Relaxed surfaces of Se3Y3Bi8Ni6Sc6CaK3 (P3m1)

Miller indices refer to the conventional cell with roughly a = 4.3 Å, c = 45.8 Å. A slab's termination, or an adsorbate's site, needn't be the most stable one. Unless it was free, the lattice is the bulk crystal's, which may come from another functional.

A (10-11) slab (24 Bi, 3 Ca, 9 K, 18 Ni, 18 Sc, 9 Se and 9 Y atoms, net moment 2.5 μB), relaxed in r2SCAN+rVV10 with the first 50 atoms held:
90
Lattice="4.4248 0 0 2.2124 45.3839 0 0 0 30.2887" pbc="T T F"
Bi 2.212 13.411 12.046
Sc 4.425 28.22 12.019
Se 2.212 44.713 12.135
Ca 2.212 18.674 12.492
Sc 4.425 4.427 12.567
Bi 4.425 34.94 12.588
Ni 4.425 7.022 12.787
Bi 4.425 9.676 13.011
Bi 2.212 24.719 13.004
Bi 4.425 39.879 13.007
Bi 2.212 29.646 13.422
Y 2.212 0.607 13.525
Y 4.425 15.126 13.473
Ni 2.212 3.425 13.764
Se 4.425 19.874 13.876
Bi 2.212 6.095 13.99
Sc 2.212 36.365 13.991
Ni 2.212 38.95 14.21
Y 2.212 11.377 14.437
Sc 4.425 26.135 14.406
K 2.212 42.373 14.5
Ni 4.425 28.702 14.624
Se 2.212 16.505 14.872
K 4.425 32.126 14.914
Bi 4.425 2.449 14.963
Ni 4.425 35.54 15.203
K 2.212 21.771 15.318
Sc 4.425 7.804 15.417
Sc 4.425 38.134 15.423
Ni 2.212 25.29 15.616
Sc 2.212 27.896 15.837
Bi 4.425 13.087 15.864
Se 4.425 44.39 15.953
Ca 4.425 18.351 16.31
Sc 2.212 4.103 16.385
Bi 2.212 34.617 16.407
Ni 2.212 6.699 16.605
Bi 2.212 9.352 16.83
Bi 4.425 24.395 16.823
Bi 2.212 39.556 16.825
Bi 4.425 29.322 17.24
Y 4.425 0.283 17.343
Y 2.212 14.802 17.292
Ni 4.425 3.101 17.582
Se 2.212 19.55 17.694
Bi 4.425 5.771 17.808
Sc 4.425 36.042 17.809
Ni 4.425 38.626 18.028
Sc 2.212 25.812 18.224
Y 4.425 11.053 18.256
Sc 4.425 8.346 8.092
Se 4.425 45.193 8.486
Bi 2.212 38.119 8.839
Sc 2.212 4.782 8.901
Ni 2.212 7.322 9.041
Bi 2.212 10.081 9.05
Bi 4.425 28.148 9.127
Y 4.425 0.859 9.694
Ni 4.425 3.803 10.031
Sc 4.425 36.587 10.103
Bi 4.425 6.397 10.258
Ni 4.425 38.912 10.399
K 4.425 42.648 10.42
Sc 2.212 26.481 10.482
Y 4.425 11.631 10.718
Ni 2.212 28.779 10.741
K 2.212 32.261 10.897
Bi 2.212 2.76 11.157
Ni 2.212 35.954 11.403
Sc 2.212 8.159 11.599
K 4.425 22.3 11.588
Sc 2.212 38.436 11.72
Ni 4.425 25.741 11.872
Se 4.425 16.208 18.446
Ni 2.212 28.302 18.432
K 4.425 41.961 18.381
Bi 2.212 2.11 18.716
K 2.212 31.977 18.912
Ni 2.212 35.564 19.087
K 4.425 21.524 19.224
Sc 2.212 37.897 19.341
Ni 4.425 25.375 19.509
Bi 2.212 12.595 19.668
Sc 4.425 27.711 19.748
Ca 2.212 18.114 20.291
Bi 4.425 36.31 20.678
Y 4.425 14.645 20.806
Bi 2.212 26.243 21.075
Se 4.425 19.389 21.366
Se 2.212 15.712 21.979

A (10-17) slab (32 Bi, 4 Ca, 12 K, 24 Ni, 24 Sc, 12 Se and 12 Y atoms, net moment 5.8 μB), relaxed in r2SCAN+rVV10 with the first 60 atoms held:
120
Lattice="4.4248 0 0 2.2124 52.5789 0 0 0 30.7449" pbc="T T F"
K 4.425 47.466 12.185
Ni 4.425 27.694 12.338
Bi 4.425 32.571 12.261
Bi 2.212 5.261 12.398
Sc 2.212 40.326 12.405
Y 2.212 15.57 12.572
Ni 2.212 31.198 12.931
Y 2.212 51.148 12.884
Bi 2.212 26.363 13.034
Bi 4.425 8.91 13.077
Ni 4.425 39.055 13.137
Bi 4.425 43.918 13.051
Ca 4.425 19.191 13.235
Sc 2.212 2.425 13.686
Sc 4.425 29.944 13.673
Ni 2.212 42.557 13.728
Bi 2.212 12.693 13.836
K 2.212 22.702 13.832
Bi 2.212 37.7 13.818
Ni 4.425 1.001 14.326
Sc 4.425 6.178 14.427
Se 4.425 16.202 14.432
Se 2.212 48.649 14.372
Sc 4.425 41.294 14.465
K 2.212 34.153 14.684
Sc 4.425 27.027 14.913
Ni 2.212 4.665 15.015
Se 2.212 19.668 15.003
Bi 4.425 52.179 14.981
Y 2.212 9.82 15.102
K 2.212 45.511 15.481
Ni 2.212 25.739 15.634
Bi 2.212 30.616 15.556
Bi 4.425 3.306 15.694
Sc 4.425 38.371 15.701
Y 4.425 13.615 15.868
Ni 4.425 29.243 16.227
Y 4.425 49.193 16.18
Bi 4.425 24.408 16.33
Bi 2.212 41.963 16.346
Bi 2.212 6.955 16.373
Ni 2.212 37.1 16.432
Ca 2.212 17.236 16.531
Sc 4.425 0.47 16.982
Sc 2.212 27.989 16.968
Ni 4.425 40.602 17.024
Bi 4.425 10.738 17.132
K 4.425 20.747 17.128
Bi 4.425 35.745 17.114
Ni 4.425 51.625 17.622
Sc 2.212 4.223 17.723
Se 2.212 14.247 17.728
Se 4.425 46.694 17.667
Sc 2.212 39.339 17.761
K 4.425 32.198 17.98
Sc 2.212 25.073 18.209
Ni 4.425 2.71 18.31
Se 4.425 17.713 18.299
Bi 2.212 50.224 18.277
Y 4.425 7.865 18.398
Bi 2.212 33.186 7.852
Se 2.212 52.446 8.047
Sc 4.425 31.122 8.2
K 2.212 49.352 8.777
Bi 2.212 45.178 8.94
Sc 4.425 42.806 9.046
Ni 2.212 29.823 9.121
Ni 4.425 33 9.545
Y 2.212 0.38 9.576
Bi 4.425 28.437 9.579
Y 4.425 17.347 9.692
Ni 2.212 41.232 9.961
Ca 2.212 20.602 10.068
Bi 4.425 14.531 10.418
Bi 4.425 39.929 10.383
Sc 4.425 4.327 10.529
Sc 2.212 31.885 10.453
Ni 4.425 44.576 10.456
K 4.425 24.931 10.607
K 4.425 36.171 10.932
Ni 2.212 2.964 11.12
Se 4.425 50.488 11.111
Sc 2.212 43.308 11.225
Sc 2.212 8.003 11.271
Se 2.212 18.106 11.35
Se 4.425 21.729 11.433
Sc 2.212 28.971 11.565
Bi 4.425 1.531 11.688
Ni 4.425 6.594 11.704
Y 4.425 11.829 11.884
K 4.425 43.308 18.935
Bi 2.212 1.349 18.998
Ni 4.425 23.882 19.021
Bi 4.425 28.555 19.037
Sc 2.212 36.325 18.956
Y 2.212 11.741 19.327
Y 2.212 47.402 19.402
Ni 2.212 27.198 19.453
Bi 4.425 5.01 19.575
Ni 4.425 35.03 19.682
Bi 4.425 39.65 19.78
Ca 4.425 15.256 20.009
Ni 2.212 38.345 20.245
Sc 4.425 51.085 20.303
Sc 4.425 25.723 20.382
Bi 2.212 8.7 20.547
K 2.212 18.901 20.481
Se 4.425 12.445 20.739
Bi 2.212 23.491 20.664
Ni 2.212 49.733 20.882
Sc 4.425 2.388 21.034
Bi 2.212 34.277 21.097
Sc 4.425 36.788 21.13
K 2.212 30.565 21.213
Y 2.212 5.845 21.468
Se 2.212 16.081 21.51
Bi 4.425 48.309 21.511
Ni 2.212 0.861 21.616
Bi 2.212 52.088 22.15
Bi 2.212 3.125 22.95

A (01-16) slab (32 Bi, 4 Ca, 12 K, 24 Ni, 24 Sc, 12 Se and 12 Y atoms, net moment 4.5 μB), relaxed in r2SCAN+rVV10 with the first 68 atoms held:
120
Lattice="4.4248 0 0 0 50.7311 0 0 0 31.6592" pbc="T T F"
Ni 0 6.055 12.098
Bi 0 17.111 12.209
Sc 0 45.114 12.301
Ni 2.212 30.825 12.401
Y 2.212 19.321 12.518
Bi 2.212 47.061 12.744
K 0 49.967 12.699
Ni 0 10.334 12.788
Se 2.212 1.716 12.871
Se 0 21.23 12.98
Ca 2.212 23.556 13.231
Ni 2.212 34.939 13.175
Y 0 3.534 13.38
Ni 0 42.793 13.481
Bi 2.212 5.857 13.632
Se 0 25.305 13.775
Bi 0 30.701 13.897
Sc 0 8.013 13.969
K 2.212 27.677 14.001
Bi 2.212 10.18 14.3
Sc 2.212 32.643 14.342
Ni 0 46.905 14.256
Sc 0 12.385 14.612
Sc 0 34.894 14.631
Bi 2.212 14.445 14.997
K 0 39.739 15.034
Bi 2.212 42.643 14.99
Bi 2.212 36.845 15.072
Y 0 16.642 15.313
Sc 0 44.593 15.432
Ni 2.212 7.791 15.514
Bi 2.212 18.848 15.625
Sc 2.212 46.851 15.717
Ni 0 32.562 15.817
Y 0 21.057 15.934
K 2.212 0.972 16.115
Ni 2.212 12.071 16.204
Bi 0 48.798 16.16
Se 0 3.452 16.287
Se 2.212 22.967 16.396
Ca 0 25.293 16.647
Ni 0 36.676 16.591
Y 2.212 5.271 16.796
Ni 2.212 44.53 16.897
Bi 0 7.594 17.048
Se 2.212 27.041 17.19
Bi 2.212 32.437 17.313
Sc 2.212 9.749 17.385
K 0 29.414 17.417
Bi 0 11.917 17.715
Ni 2.212 48.642 17.672
Sc 0 34.38 17.758
Sc 2.212 14.121 18.028
Sc 2.212 36.63 18.047
Bi 0 16.182 18.413
K 2.212 41.475 18.45
Bi 0 44.38 18.406
Bi 0 38.581 18.488
Y 2.212 18.379 18.729
Sc 2.212 46.329 18.848
Ni 0 9.528 18.93
Bi 0 20.584 19.041
Sc 0 48.587 19.133
Ni 2.212 34.299 19.232
Y 2.212 22.794 19.35
K 0 2.709 19.531
Ni 0 13.808 19.62
Bi 2.212 50.535 19.575
Bi 2.212 10.986 8.032
Sc 0 8.987 8.12
Y 0 13.169 8.62
Bi 2.212 15.434 8.614
Y 0 17.557 9.282
Ni 2.212 8.6 9.448
Se 2.212 19.555 9.618
Ni 0 33.066 9.92
Ca 0 21.828 10.095
Se 2.212 23.555 10.325
Bi 2.212 28.974 10.392
K 0 26.042 10.503
Sc 2.212 6.357 10.622
Sc 0 30.626 10.833
Bi 0 8.449 10.981
Ni 2.212 45.094 11.012
Sc 2.212 10.66 11.185
Sc 2.212 32.921 11.192
K 2.212 38.108 11.361
Bi 0 40.902 11.526
Bi 0 12.718 11.614
Bi 0 35.041 11.648
Y 2.212 14.907 11.866
Sc 2.212 42.662 11.934
Se 2.212 5.179 19.686
Se 0 24.532 19.741
Ca 2.212 27.023 20.008
Ni 2.212 38.541 19.961
Y 0 6.947 20.191
Ni 0 46.348 20.335
Bi 2.212 9.321 20.383
Se 0 28.7 20.593
Bi 0 34.297 20.744
Sc 0 11.475 20.817
Bi 2.212 13.56 21.041
K 2.212 30.966 21.029
Ni 0 50.509 21.046
Sc 2.212 36.434 21.185
Sc 0 38.764 21.551
Bi 2.212 46.286 21.839
Bi 2.212 40.465 21.933
K 0 43.232 22.099
Ni 2.212 11.191 22.264
Sc 0 48.41 22.28
Ni 0 36.302 22.447
Sc 2.212 50.697 22.628
Se 0 6.824 23.035
Bi 0 1.611 23.078
K 2.212 4.344 23.075
Y 2.212 8.633 23.394
Ni 2.212 48.27 23.553
Bi 0 10.906 23.765

A (10-13) slab (24 Bi, 3 Ca, 9 K, 18 Ni, 18 Sc, 9 Se and 9 Y atoms, net moment 0.9 μB), relaxed in r2SCAN+rVV10 with the first 38 atoms held:
90
Lattice="4.4248 0 0 2.2124 46.6602 0 0 0 28.4276" pbc="T T F"
Bi 4.425 3.515 11.914
Sc 4.425 24.162 11.891
K 2.212 19.707 12.076
Bi 4.425 46.419 12.277
Ca 4.425 16.17 12.495
Ni 4.425 26.658 12.525
Se 2.212 42.861 12.69
Bi 4.425 37.949 12.76
Y 2.212 12.509 12.882
Ni 2.212 23.129 12.946
Y 4.425 8.653 13.22
Sc 2.212 34.322 13.155
K 4.425 29.988 13.372
Sc 2.212 4.968 13.601
Sc 2.212 25.665 13.591
Ni 2.212 36.835 13.794
Sc 4.425 1.159 13.951
Bi 4.425 22.05 13.99
Se 2.212 17.127 14.056
Ni 4.425 33.309 14.216
Y 4.425 43.894 14.271
Se 4.425 13.641 14.488
Ni 4.425 3.683 14.592
K 2.212 40.165 14.641
Bi 2.212 10.107 14.907
Sc 4.425 35.832 14.857
Ni 4.425 46.634 14.967
Bi 4.425 6.264 15.249
Bi 4.425 26.842 15.208
Bi 2.212 32.201 15.252
Bi 2.212 2.571 15.628
Sc 2.212 23.218 15.604
K 4.425 18.763 15.79
Bi 2.212 45.475 15.991
Ca 2.212 15.226 16.209
Ni 2.212 25.714 16.239
Se 4.425 41.917 16.404
Bi 2.212 37.005 16.474
Bi 4.425 26.998 7.13
Sc 2.212 25.219 8.035
Bi 2.212 37.032 8.365
K 4.425 20.973 8.461
Ni 2.212 27.431 8.784
Ca 2.212 16.669 9.002
Ni 4.425 24.315 9.208
Se 4.425 43.937 9.165
Sc 4.425 35.269 9.282
K 2.212 30.867 9.373
Y 4.425 13.433 9.618
Se 4.425 18.104 9.992
Sc 4.425 26.674 10.03
Ni 4.425 37.486 10.037
Bi 2.212 23.1 10.141
Sc 4.425 5.824 10.158
Sc 2.212 2.068 10.384
Ni 2.212 34.393 10.471
Y 2.212 44.772 10.531
K 4.425 41.096 10.643
Ni 2.212 4.607 10.941
Se 2.212 14.634 10.949
Bi 4.425 10.954 11.054
Ni 4.425 0.97 11.329
Sc 2.212 36.744 11.252
Bi 2.212 7.283 11.363
Bi 4.425 33.166 11.377
Bi 2.212 27.964 11.48
Y 4.425 11.779 16.69
Sc 4.425 33.396 16.743
Ni 4.425 22.597 16.807
Y 2.212 7.829 16.962
Sc 4.425 4.028 17.322
K 2.212 29.167 17.271
Sc 4.425 24.877 17.419
Se 4.425 16.341 17.548
Ni 4.425 35.79 17.48
Sc 2.212 0.176 17.687
Se 2.212 12.833 17.867
Y 2.212 43.069 17.866
Ni 2.212 32.694 17.976
Ni 2.212 2.707 18.262
K 4.425 39.129 18.35
Bi 2.212 23.21 18.486
Sc 2.212 34.942 18.646
Ni 2.212 45.688 18.647
Bi 4.425 9.339 18.7
Bi 2.212 5.206 19.06
Bi 4.425 1.615 19.226
Bi 4.425 33.195 19.637
Bi 4.425 44.514 19.653
Y 4.425 6.869 20.116
